Relaxed point defects in Cu2HgSiTe3Se (Cm)

Each is one defect in a periodic cell, named by the atoms that it adds and removes. Nearby atoms may have rearranged, and its site needn't be the most stable one. Unless it was free, the lattice is the bulk crystal's, which may come from another functional.

One Cu vacancy (Cu23Hg12Se12Si12Te36, charge -1), relaxed in r2SCAN+rVV10:
95
Lattice="-12.8294 0 -5.7581 0.1279 -8.5429 11.5145 0.1279 8.5429 11.5145" pbc="T T T"
Hg -10.776 0.018 -2.985
Te -10.673 -2.312 -1.403
Te -10.625 2.348 -1.41
Cu -8.567 -2.026 0.003
Cu -8.505 2.028 -0.028
Te -12.505 -0.004 1.194
Te -3.987 0.01 1.203
Se -8.64 0.011 1.296
Se -0.206 0.062 1.253
Si -10.464 -0.008 2.72
Si -1.938 -0.038 2.724
Hg -6.298 -0.004 2.827
Hg -10.571 -4.368 2.941
Hg -10.556 4.284 2.869
Te -6.37 -2.326 4.38
Te -10.61 -1.939 4.361
Te -2.106 -1.943 4.395
Te -10.585 1.924 4.374
Te -2.057 1.922 4.35
Te -6.317 2.344 4.361
Te -10.618 6.626 4.378
Te -10.755 -6.676 4.454
Cu -8.571 -6.284 5.7
Cu -4.191 2.005 5.737
Cu 0.063 2.239 5.734
Cu -8.457 2.274 5.745
Cu 0.021 -2.27 5.769
Cu -8.521 -2.237 5.788
Cu -4.263 -2.024 5.78
Cu -8.501 6.331 5.764
Te -12.369 -4.389 6.869
Te -3.96 -4.277 6.959
Te -8.204 0.023 6.97
Te -12.453 4.261 6.953
Te -3.934 4.25 6.962
Se -8.585 -4.272 7.066
Se -0.086 -4.267 7.097
Se -4.328 0.007 7.078
Se -8.588 4.292 7.065
Se -0.067 4.253 7.073
Si -1.929 -4.281 8.495
Si -10.428 -4.242 8.471
Si -6.159 0.009 8.492
Si -10.417 4.284 8.486
Si -1.895 4.28 8.49
Hg -6.274 -4.277 8.598
Hg -10.514 0.007 8.631
Hg -1.979 -0.004 8.615
Hg -6.25 4.272 8.601
Te -6.209 -6.613 10.139
Te -10.543 -2.334 10.15
Te -2.009 -2.337 10.134
Te -6.265 -1.931 10.129
Te -6.302 1.939 10.142
Te -2.023 2.344 10.135
Te -10.566 2.36 10.139
Te -2.033 6.222 10.124
Te -6.287 6.613 10.127
Te -1.845 -6.114 10.2
Cu -4.048 -6.284 11.462
Cu -4.15 -2.281 11.52
Cu -8.415 -2.038 11.516
Cu -8.461 2.03 11.543
Cu 0.096 1.985 11.524
Cu -4.176 2.229 11.522
Cu -4.179 6.302 11.53
Cu 0.098 -2.095 11.569
Cu 0.056 6.538 11.563
Te -8.114 -4.278 12.724
Te -12.378 0.005 12.735
Te -3.88 -0.017 12.722
Te -8.16 4.279 12.742
Se -4.231 -4.287 12.834
Se -8.514 -0.009 12.821
Se -0.012 -0.03 12.83
Se -4.271 4.268 12.826
Si -6.063 -4.26 14.239
Si -1.838 -0.009 14.25
Si -6.099 4.281 14.246
Hg -1.798 -4.296 14.29
Si -10.329 0.035 14.261
Hg -6.195 0.013 14.368
Hg -1.925 4.266 14.377
Te -6.212 -2.332 15.899
Te -1.944 -1.967 15.862
Te -1.99 1.922 15.898
Te -6.248 2.352 15.893
Cu 0.134 -2.252 17.311
Cu -4.075 -2.048 17.269
Cu -4.146 2.001 17.305
Cu 0.109 2.257 17.307
Te -8.087 0.031 18.487
Se -4.174 -0.026 18.604
Si -6.027 0.002 19.99
Hg -1.835 0.105 20.207

Cu in place of one Hg atom (Cu25Hg11Se12Si12Te36, charge -1), relaxed in r2SCAN+rVV10:
96
Lattice="-12.8294 0 -5.7581 0.1279 -8.5429 11.5145 0.1279 8.5429 11.5145" pbc="T T T"
Se -12.8 0 -4.342
Cu -10.707 0.001 -2.975
Te -10.646 -2.123 -1.52
Te -10.645 2.132 -1.524
Cu -8.585 -1.992 -0.051
Cu -12.716 -2.249 -0.042
Cu -8.594 1.982 -0.037
Cu -12.717 2.249 -0.046
Te -12.498 0.002 1.207
Te -3.939 -0.007 1.221
Se -8.634 -0.003 1.329
Si -10.465 0.007 2.741
Si -1.87 0.004 2.728
Hg -10.579 -4.271 2.837
Hg -6.284 0.008 2.848
Hg -10.567 4.274 2.856
Te -10.591 -6.612 4.358
Te -6.325 -2.342 4.374
Te -10.575 -1.934 4.378
Te -2.045 -1.921 4.383
Te -10.606 1.936 4.397
Te -2.049 1.93 4.385
Te -6.343 2.348 4.388
Te -10.597 6.625 4.364
Cu -4.196 -2.039 5.749
Cu -4.201 2.016 5.745
Cu -8.49 -6.344 5.784
Cu -8.466 -2.273 5.775
Cu -8.497 2.266 5.795
Cu -8.498 6.352 5.791
Te -12.436 -4.3 6.969
Te -3.937 -4.272 6.98
Se -0.061 -4.262 7.041
Te -8.199 -0.004 6.973
Te -12.442 4.285 6.97
Te -3.936 4.266 6.974
Se -8.589 -4.296 7.066
Se -4.318 -0.005 7.063
Se -0.056 4.249 7.057
Se -8.593 4.303 7.07
Si -10.403 -4.36 8.513
Si -1.875 -4.274 8.481
Si -6.149 0.004 8.481
Si -1.88 4.277 8.484
Si -10.412 4.368 8.513
Hg -6.279 -4.299 8.613
Hg -1.977 0.001 8.609
Hg -6.276 4.298 8.613
Hg -10.5 0.003 8.665
Te -1.987 -6.21 10.129
Te -10.523 -2.386 10.124
Te -2.004 -2.344 10.134
Te -6.259 -1.935 10.121
Te -6.284 1.939 10.127
Te -2.016 2.346 10.135
Te -10.534 2.392 10.12
Te -1.982 6.214 10.136
Te -6.266 6.634 10.144
Te -6.273 -6.624 10.151
Cu 0.117 -6.574 11.548
Cu -4.135 -6.325 11.51
Cu -4.154 -2.288 11.52
Cu -8.405 -2.057 11.51
Cu 0.116 -2.056 11.526
Cu -8.438 2.046 11.527
Cu -4.164 2.228 11.515
Cu -4.134 6.302 11.508
Cu 0.074 2.016 11.564
Cu 0.119 6.561 11.568
Te -8.141 -4.307 12.701
Te -12.399 -0.011 12.697
Te -3.881 -0.021 12.716
Te -8.144 4.307 12.698
Se -4.266 -4.297 12.834
Se -8.531 -0.005 12.796
Se -0.007 -0.021 12.846
Se -4.266 4.269 12.816
Si -6.107 -4.274 14.242
Si -10.356 0.002 14.221
Si -6.102 4.276 14.229
Si -1.843 -0.003 14.251
Hg -1.917 -4.272 14.371
Hg -6.206 0.003 14.357
Hg -1.926 4.28 14.367
Te -6.24 -2.334 15.892
Te -1.978 -1.929 15.901
Te -1.986 1.934 15.894
Te -6.238 2.343 15.882
Cu 0.164 -2.281 17.26
Cu -4.141 -2.024 17.302
Cu -4.145 2.024 17.301
Cu 0.151 2.24 17.258
Te -8.249 0.007 18.614
Se -4.264 0.004 18.589
Si -6.117 0.007 19.987
Hg -1.911 0.001 20.095
